Relaxed surfaces of HfW2 (Fd-3m)

Miller indices refer to the conventional cell with roughly a = 7.6 Å. A slab's termination, or an adsorbate's site, needn't be the most stable one. Unless it was free, the lattice is the bulk crystal's, which may come from another functional.

A (311) slab (20 Hf and 40 W atoms), relaxed in r2SCAN:
60
Lattice="9.2918 0 0 3.0973 10.2725 0 0 0 26.4374" pbc="T T F"
W 5.424 5.369 7.727
Hf 8.582 1.614 8.517
Hf 10.061 6.776 8.514
W 2.291 2.039 8.726
W 3.159 4.687 8.713
W 7.664 4.699 8.687
W 3.92 7.186 8.705
W 4.653 9.874 8.713
W 9.227 9.823 8.781
Hf 5.442 2.663 9.058
Hf 6.933 7.624 9.055
W 10.056 3.971 9.712
W 11.639 9.098 9.739
Hf 3.878 0.232 10.649
Hf 5.421 5.369 10.719
W 6.976 0.71 10.903
W 3.094 3.25 10.919
W 7.745 3.276 10.943
W 8.515 5.828 10.941
W 4.652 8.419 10.93
W 9.292 8.399 10.902
Hf 0.784 1.16 11.226
Hf 2.325 6.305 11.215
W 5.431 2.569 12.097
W 6.976 7.699 12.092
Hf 10.06 3.971 12.916
Hf 11.606 9.106 12.925
W 3.096 1.863 13.208
W 7.739 1.857 13.222
W 3.872 4.436 13.219
W 4.647 7.009 13.229
W 9.296 7.015 13.216
W 5.42 9.572 13.219
Hf 6.975 4.901 13.522
Hf 8.526 10.038 13.512
W 0.767 1.172 14.346
W 2.312 6.303 14.34
Hf 5.418 2.567 15.223
Hf 6.959 7.711 15.211
W 3.091 0.453 15.507
W 7.743 0.472 15.535
W 8.52 3.044 15.497
W 4.649 5.621 15.518
W 9.29 5.596 15.494
W 10.059 8.162 15.535
Hf 2.323 3.502 15.718
Hf 3.865 8.64 15.788
W 6.979 4.901 16.726
W 8.493 10.046 16.698
Hf 0.81 1.248 17.382
Hf 2.301 6.208 17.38
W 3.823 1.686 17.732
W 4.584 4.185 17.724
W 5.452 6.833 17.711
W 6.187 9.27 17.724
W 10.905 9.321 17.657
W 9.371 4.173 17.75
Hf 6.974 2.096 17.923
Hf 8.453 7.257 17.921
W 2.319 3.502 18.71

A (331) slab (24 Hf and 48 W atoms), relaxed in r2SCAN:
72
Lattice="10.7293 0 0 2.6823 11.6919 0 0 0 25.4431" pbc="T T F"
W 4.022 2.779 7.735
Hf 9.394 7.492 7.948
Hf 4.023 7.568 7.933
W 2.681 4.927 8.407
W 5.37 4.93 8.41
W 8.067 4.936 8.46
W 10.715 4.934 8.46
W 4.064 10.807 8.524
W 9.347 10.821 8.532
Hf 1.401 2.163 9.12
Hf 6.646 2.165 9.118
W 6.714 7 9.228
W 12.066 6.989 9.238
Hf 4.027 0.336 9.55
Hf 9.382 0.279 9.547
W 9.389 3.382 10.065
W 2.674 9.214 10.058
W 5.371 9.209 10.062
W 8.043 9.21 10.066
W 10.738 9.217 10.063
W 4.023 3.389 10.156
Hf 9.39 6.432 10.787
Hf 4.024 6.455 10.783
W 4.021 11.384 10.986
W 9.389 11.388 10.987
Hf 1.343 4.616 11.2
Hf 6.705 4.62 11.197
W 8.051 1.845 11.844
W 10.724 1.841 11.842
W 6.703 7.712 11.835
W 12.074 7.713 11.835
W 2.675 1.851 11.892
W 5.371 1.855 11.892
Hf 6.707 10.763 12.525
Hf 12.068 10.758 12.51
W 4.022 4.014 12.734
W 9.389 3.986 12.71
Hf 4.026 8.934 12.933
Hf 9.387 8.929 12.918
W 1.338 0.287 13.608
W 6.708 0.288 13.608
W 8.04 6.145 13.551
W 10.736 6.149 13.551
W 2.688 6.159 13.601
W 5.361 6.154 13.599
Hf 1.339 3.384 14.244
Hf 6.706 3.38 14.246
W 6.705 8.303 14.456
W 12.073 8.308 14.457
Hf 9.388 1.545 14.661
Hf 4.022 1.568 14.656
W 9.389 4.611 15.287
W 4.022 4.618 15.378
W 2.69 10.478 15.385
W 5.356 10.475 15.38
W 8.051 10.482 15.378
W 10.723 10.483 15.381
Hf 4.03 7.721 15.897
Hf 9.385 7.664 15.893
W 1.346 1.011 16.205
W 6.698 1 16.215
Hf 6.765 5.834 16.325
Hf 12.011 5.837 16.323
W 6.747 8.871 16.911
W 12.03 8.884 16.92
W 2.696 3.065 16.983
W 5.344 3.063 16.983
W 8.042 3.069 17.033
W 10.731 3.073 17.036
Hf 9.388 0.432 17.51
Hf 4.018 0.508 17.495
W 9.389 5.221 17.708

A (110) slab (10 Hf and 20 W atoms), relaxed in r2SCAN with the first 12 atoms held:
30
Lattice="5.3646 0 0 0 7.5867 0 0 0 27.0704" pbc="T T F"
W 4.023 1.897 11.523
W 1.341 5.69 11.523
Hf 1.341 0.948 12.865
W 0 3.793 12.865
W 2.682 3.793 12.865
Hf 4.023 6.638 12.865
W 4.023 1.897 14.206
W 1.341 5.69 14.206
W 0 0 15.547
W 2.682 0 15.547
Hf 1.341 2.845 15.547
Hf 4.023 4.742 15.547
W 0 3.793 7.607
W 2.682 3.793 7.607
Hf 1.341 1.019 7.677
Hf 4.023 6.568 7.677
W 4.023 1.916 8.809
W 1.341 5.671 8.809
W 0 0 10.168
W 2.682 0 10.168
Hf 1.341 2.867 10.176
Hf 4.023 4.719 10.176
W 4.023 1.9 16.907
W 1.341 5.687 16.907
Hf 1.341 0.944 18.168
Hf 4.023 6.643 18.168
W 0 3.793 18.29
W 2.682 3.793 18.29
W 4.023 1.793 19.382
W 1.341 5.793 19.382

A (511) slab (28 Hf and 56 W atoms), relaxed in r2SCAN:
84
Lattice="5.3646 0 0 0 27.8754 0 0 0 25.2205" pbc="T T F"
W 1.341 1.616 7.825
Hf 4.023 0.228 8.254
W 2.754 11.356 8.342
W 5.293 11.356 8.342
Hf 1.341 14.059 8.328
W 0.08 25.324 8.327
W 2.603 25.324 8.327
W 1.341 4.455 8.379
W 4.023 18.369 8.401
Hf 1.341 22.543 8.541
Hf 4.023 8.574 8.571
W 1.341 6.865 8.99
W 4.023 20.787 8.986
Hf 1.341 19.331 9.543
Hf 4.023 5.444 9.565
W 4.023 23.468 9.627
W 0.003 2.605 9.707
W 2.679 2.605 9.707
W 1.341 9.504 9.653
W 2.704 16.523 9.665
W 5.343 16.523 9.665
Hf 1.341 27.606 9.927
Hf 4.023 13.634 9.953
W 1.341 12.083 10.443
W 4.023 26.065 10.411
Hf 4.023 10.577 11.005
Hf 1.341 24.523 10.978
W 1.341 14.727 11.116
W 0.001 21.669 11.105
W 2.681 21.669 11.105
W 4.023 0.81 11.199
W 0 7.745 11.157
W 2.683 7.745 11.157
Hf 1.341 4.917 11.349
Hf 4.023 18.814 11.316
W 4.023 3.383 11.912
W 1.341 17.299 11.87
Hf 4.023 15.742 12.409
Hf 1.341 1.824 12.454
W 4.023 5.943 12.632
W 0 12.905 12.61
W 2.682 12.905 12.61
W 1.341 19.867 12.588
W 0 26.843 12.61
W 2.682 26.843 12.61
Hf 1.341 10.068 12.811
Hf 4.023 23.987 12.766
W 1.341 22.427 13.309
W 4.023 8.512 13.35
Hf 1.341 6.997 13.904
Hf 4.023 20.894 13.872
W 1.341 25.001 14.021
W 2.683 4.142 14.116
W 5.364 4.142 14.116
W 4.023 11.083 14.105
W 0 18.066 14.064
W 2.682 18.066 14.064
Hf 4.023 1.288 14.242
Hf 1.341 15.234 14.215
W 4.023 13.728 14.777
W 1.341 27.621 14.809
Hf 1.341 12.177 15.267
Hf 4.023 26.08 15.293
W 2.686 23.205 15.513
W 5.361 23.205 15.513
W 1.341 2.342 15.594
W 0.021 9.287 15.555
W 2.661 9.287 15.555
W 4.023 16.307 15.567
Hf 4.023 6.48 15.678
Hf 1.341 20.367 15.655
W 1.341 5.023 16.235
W 4.023 18.945 16.231
Hf 1.341 17.237 16.649
Hf 4.023 3.267 16.68
W 1.341 7.442 16.82
W 4.023 21.356 16.841
W 2.762 0.487 16.894
W 5.285 0.487 16.894
Hf 4.023 11.752 16.893
W 0.072 14.455 16.878
W 2.611 14.455 16.878
Hf 1.341 25.582 16.967
W 4.023 24.195 17.395

A (331) slab (12 Hf and 24 W atoms), relaxed in r2SCAN with the first 14 atoms held:
36
Lattice="5.3646 0 0 2.6823 11.6919 0 0 0 25.2255" pbc="T T F"
Hf 4.023 6.461 10.763
W 4.023 11.384 10.981
Hf 1.341 4.615 11.199
W 2.682 1.846 11.851
W 5.365 1.846 11.851
W 6.706 7.692 11.851
Hf 6.706 10.769 12.504
W 4.023 4 12.722
Hf 4.023 8.923 12.939
W 1.341 0.308 13.592
W 2.682 6.154 13.592
W 5.365 6.154 13.592
Hf 1.341 3.385 14.244
W 6.706 8.307 14.462
W 4.023 2.742 7.735
Hf 4.023 7.58 7.931
W 2.685 4.935 8.395
W 5.362 4.935 8.395
W 4.023 10.775 8.512
Hf 1.341 2.195 9.067
W 6.706 6.986 9.222
Hf 4.023 0.321 9.504
W 4.023 3.388 10.123
W 2.673 9.212 10.067
W 5.374 9.212 10.067
Hf 4.023 1.577 14.646
W 4.023 4.62 15.372
W 2.69 10.491 15.365
W 5.357 10.491 15.365
Hf 4.023 7.717 15.876
W 1.341 0.999 16.186
Hf 6.706 5.864 16.317
W 6.706 8.898 16.911
W 2.688 3.074 16.962
W 5.359 3.074 16.962
Hf 4.023 0.507 17.48

A (531) slab (16 Hf and 32 W atoms), relaxed in r2SCAN with the first 19 atoms held:
48
Lattice="9.2918 0 0 -1.5486 9.1618 0 0 0 24.7782" pbc="T T F"
Hf 7.743 4.45 10.546
W 7.743 1.309 10.706
Hf 6.195 7.329 10.866
W 0.774 2.487 11.347
W 5.42 2.487 11.347
W 0 7.068 11.347
Hf 3.097 6.806 11.828
W 3.097 3.665 11.988
Hf 3.097 0.524 12.149
W 6.195 0.262 12.63
W 0.774 4.843 12.63
W 5.42 4.843 12.63
Hf 0 0 13.11
W 7.743 6.021 13.271
Hf 7.743 2.879 13.431
W 1.549 2.618 13.912
W 0.774 7.199 13.912
W 5.42 7.199 13.912
Hf 4.646 2.356 14.393
W 4.751 0.068 7.674
W 3.935 4.504 7.707
W 8.449 4.526 7.704
Hf 6.113 8.896 8.117
W 6.235 5.729 8.179
Hf 6.186 2.636 8.43
W -0.065 2.417 8.79
W -0.845 6.873 8.83
W 3.88 6.926 8.754
Hf 3.135 2.094 9.313
W 1.515 8.123 9.404
Hf 1.528 4.973 9.581
W 0.766 0.148 9.975
W 5.408 0.112 10.071
W 4.636 4.717 10.073
W 3.108 8.387 14.521
Hf 3.104 5.228 14.689
W 2.305 0.405 15.209
W 7.017 0.417 15.231
W 6.181 4.948 15.231
Hf 0.006 4.678 15.572
W -0.012 1.625 15.818
Hf 7.77 7.594 15.825
W 6.948 2.744 16.394
W 2.391 2.79 16.422
W 1.704 7.332 16.377
Hf 4.606 7.115 16.728
W 4.604 3.841 16.92
Hf 4.606 0.834 17.037

A (311) slab (10 Hf and 20 W atoms), relaxed in r2SCAN with the first 11 atoms held:
30
Lattice="5.3646 0 0 -2.6823 8.8962 0 0 0 25.5796" pbc="T T F"
W 1.341 2.022 10.931
W 0 6.47 10.931
W 2.682 6.47 10.931
Hf 4.023 0.404 11.217
W 1.341 4.448 12.075
Hf -1.341 8.492 12.933
W 0 2.426 13.219
W 2.682 2.426 13.219
W 1.341 6.874 13.219
Hf -1.341 5.257 13.505
W 4.023 0.404 14.362
W 4.023 3.66 7.736
Hf 1.341 7.691 8.492
W -0.042 1.642 8.705
W 2.724 1.642 8.705
W -1.341 5.954 8.693
Hf 1.341 4.41 9.018
W -1.341 8.487 9.713
Hf 4.023 3.633 10.684
Hf 1.341 4.438 15.198
W 4.023 2.828 15.532
W -0.002 7.273 15.5
W 2.684 7.273 15.5
Hf 1.341 1.203 15.77
W -1.341 5.238 16.682
Hf 4.023 0.373 17.39
W 0.092 3.228 17.693
W 2.59 3.228 17.693
W -1.341 7.718 17.661
Hf 1.341 6.046 17.888

A (531) slab (32 Hf and 64 W atoms), relaxed in r2SCAN with the first 38 atoms held:
96
Lattice="9.2918 0 0 3.0973 18.3237 0 0 0 25.2591" pbc="T T F"
W 1.549 1.309 10.706
W 3.097 10.471 10.706
Hf 7.743 1.832 10.866
Hf 9.292 10.994 10.866
W 3.097 3.403 11.347
W 3.872 7.984 11.347
W 8.517 7.984 11.347
W 4.646 12.565 11.347
W 5.42 17.146 11.347
W 10.066 17.146 11.347
Hf 7.743 4.974 11.828
Hf 9.292 14.135 11.828
W 4.646 5.497 11.988
W 6.195 14.659 11.988
Hf 1.549 6.021 12.149
Hf 3.097 15.182 12.149
W 0.774 3.01 12.63
W 5.42 3.01 12.63
W 6.195 7.591 12.63
W 2.323 12.172 12.63
W 6.969 12.172 12.63
W 7.743 16.753 12.63
Hf 0 0 13.11
Hf 1.549 9.162 13.11
W 6.195 0.524 13.271
W 7.743 9.685 13.271
Hf 3.097 1.047 13.431
Hf 4.646 10.209 13.431
W 7.743 2.618 13.912
W 3.872 7.199 13.912
W 8.517 7.199 13.912
W 9.292 11.78 13.912
W 5.42 16.36 13.912
W 10.066 16.36 13.912
Hf 3.097 4.188 14.393
Hf 4.646 13.35 14.393
W 9.292 4.712 14.553
W 10.84 13.874 14.553
W 6.151 9.241 7.713
W 2.387 13.645 7.681
W 6.888 13.725 7.718
Hf 10.839 10.807 8.126
Hf 9.253 1.536 8.214
W 7.706 11.203 8.211
W 6.281 2.05 8.336
Hf 4.667 11.776 8.44
Hf 3.047 2.574 8.528
W 9.273 13.343 8.743
W 3.966 8.813 8.82
W 8.477 8.82 8.812
W 7.747 4.149 8.865
W 10.013 18.017 8.856
W 5.456 18.079 8.851
Hf 4.639 14.898 9.317
Hf 3.103 5.768 9.419
W 9.273 6.287 9.439
W 10.822 15.472 9.38
Hf 6.231 6.873 9.644
Hf 7.738 15.918 9.616
W 0.756 3.847 10.026
W 5.437 3.777 10.031
W 1.553 8.366 9.988
W 3.095 17.528 10.029
W 2.304 12.965 10.069
W 6.974 12.96 10.078
Hf 4.649 0.793 10.568
Hf 6.209 9.958 10.593
Hf 6.179 5.233 14.71
Hf 7.725 14.4 14.658
W 0.792 2.2 15.174
W 5.416 2.229 15.203
W 1.558 6.813 15.233
W 2.331 11.359 15.246
W 6.945 11.365 15.208
W 3.085 15.961 15.268
Hf 6.155 8.377 15.575
Hf 7.752 17.505 15.685
W 3.135 8.903 15.796
Hf 9.27 9.39 15.831
Hf 7.754 0.281 15.935
W 4.653 18.037 15.867
W 8.45 6.339 16.337
W 3.872 6.316 16.434
W 4.645 11.012 16.41
W 5.465 15.508 16.424
W 3.122 1.838 16.513
W 9.997 15.529 16.47
Hf 9.247 12.692 16.749
Hf 7.739 3.315 16.83
W 4.571 3.993 17
W 6.158 13.12 16.956
Hf 1.543 4.387 17.112
Hf 3.16 13.576 17.097
W 5.519 1.348 17.504
W 7.784 15.096 17.549
W 0.721 1.574 17.576
